Relaxed structures: K4CdBr6

One point defect at a time was put into K4CdBr6: K vacancy (6-fold site); K interstitial. The perfect cell has 44 atoms. Its lattice was held, and the atoms relaxed.

A neutral K vacancy (6-fold site) in K4CdBr6 (R-3c), 44-atom cell, relaxed in r2SCAN:
{"group": "R32", "cell": {"a": 12.762, "c": 31.333}, "sites": [["Br", "18f", 0.0336, 0.1926, 0.6772], ["Br", "18f", 0.0336, 0.839, 0.9258], ["Br", "18f", 0.0345, 0.1933, 0.1763], ["Br", "18f", 0.037, 0.8428, 0.426], ["Cd", "6c", 0, 0, 0.1222], ["Cd", "6c", 0, 0, 0.3744], ["K", "3b", 0, 0, 0.5], ["K", "6c", 0, 0, 0.2492], ["K", "9d", 0, 0.6263, 0], ["K", "9e", 0, 0.616, 0.5], ["K", "18f", 0.0065, 0.3876, 0.7479]]}

A neutral K vacancy (6-fold site) in K4CdBr6 (R-3c), 44-atom cell, relaxed in PBEsol:
{"group": "R32", "cell": {"a": 12.613, "c": 31.083}, "sites": [["Br", "18f", 0.0353, 0.1938, 0.677], ["Br", "18f", 0.0355, 0.8392, 0.9254], ["Br", "18f", 0.0367, 0.1946, 0.1763], ["Br", "18f", 0.0393, 0.8438, 0.4258], ["Cd", "6c", 0, 0, 0.1225], ["Cd", "6c", 0, 0, 0.3745], ["K", "3b", 0, 0, 0.5], ["K", "6c", 0, 0, 0.2493], ["K", "9d", 0, 0.6244, 0], ["K", "9e", 0, 0.6129, 0.5], ["K", "18f", 0.0068, 0.3907, 0.748]]}

A neutral K interstitial in K4CdBr6 (R-3c), 44-atom cell, spin-polarized, relaxed in r2SCAN:
45
Lattice="-6.381 -11.0523 0 6.381 -11.0523 0 0 7.3682 10.4443" pbc="T T T"
Br -1.683 -16.582 0.841
Br 2.375 -15.119 0.821
Br -0.919 -12.209 0.847
K 1.298 -18.248 1.232
K 2.449 -11.776 1.347
K -1.153 -9.055 1.275
K 2.069 -7.256 1.29
K -3.852 -14.009 1.411
Br -4.196 -10.45 1.577
Br 4.764 -9.247 1.554
Br -0.737 -2.058 1.684
Cd 0.012 -14.67 2.652
Br 0.795 -5.311 3.506
Br 1.298 -9.236 3.59
Br -2.335 -7.761 3.775
K -2.458 -4.264 3.802
K -0.044 0.18 3.9
K -1.423 -11.26 4.231
K 4.084 -6.615 4.204
Br 0.858 -16.995 4.299
Br 1.616 -12.907 4.443
Br -2.437 -14.34 4.47
Cd -0.034 -7.338 5.217
Br 2.223 -0.213 6.148
Br -1.337 -1.721 6.189
Br -0.939 2.191 6.244
K 0.023 -14.816 6.494
K 1.435 -3.651 6.511
K 2.442 -10.469 6.57
K -3.987 -7.838 6.561
Br 2.17 -6.95 6.847
Br -1.482 -5.534 6.809
Br -0.764 -9.443 6.93
Cd -0.012 0.065 7.827
Br 0.769 -12.604 8.763
K -2.313 -11.612 8.828
Br 4.129 -4.115 8.811
K -2.623 -3.188 8.809
Br -4.941 -5.44 8.877
K -0.086 -7.235 9.235
K -1.503 3.658 9.214
Br 1.347 1.909 9.339
Br 1.038 -1.996 9.442
Br -2.258 0.248 9.464
Cd 6.327 -3.655 10.422

A neutral K interstitial in K4CdBr6 (R-3c), 44-atom cell, spin-polarized, relaxed in PBEsol:
45
Lattice="-6.3066 -10.9234 0 6.3066 -10.9234 0 0 7.2823 10.361" pbc="T T T"
Br 2.318 -14.942 0.825
Br -1.664 -16.347 0.879
Br -0.896 -12.094 0.899
K 1.254 -18.039 1.208
K 2.436 -11.641 1.332
K -1.14 -8.948 1.27
K 2.032 -7.16 1.282
K -3.813 -13.815 1.411
Br 4.704 -9.121 1.524
Br -4.142 -10.323 1.554
Br -0.735 -2.037 1.671
Cd 0.005 -14.496 2.63
Br 0.788 -5.231 3.486
Br 1.3 -9.132 3.566
Br -2.314 -7.687 3.755
K -2.443 -4.239 3.765
K -0.049 0.189 3.865
Br 0.85 -16.799 4.241
K -1.382 -11.123 4.222
K 4.034 -6.526 4.186
Br -2.382 -14.169 4.41
Br 1.595 -12.768 4.384
Cd -0.027 -7.253 5.175
Br -1.35 -1.693 6.136
Br 2.198 -0.245 6.09
Br -0.916 2.182 6.202
K 0.036 -14.656 6.443
K 1.404 -3.6 6.437
K 2.426 -10.335 6.516
K -3.938 -7.762 6.499
Br -1.478 -5.462 6.747
Br 2.149 -6.858 6.799
Br -0.749 -9.34 6.885
Cd -0.013 0.055 7.767
Br 0.765 -12.452 8.68
K -2.295 -11.497 8.747
Br 4.074 -4.076 8.731
K -2.598 -3.146 8.738
Br -4.876 -5.392 8.813
K -0.096 -7.139 9.15
Br 1.367 1.879 9.247
K -1.471 3.607 9.158
Br 1.016 -1.998 9.369
Br -2.237 0.258 9.394
Cd 6.25 -3.611 10.329
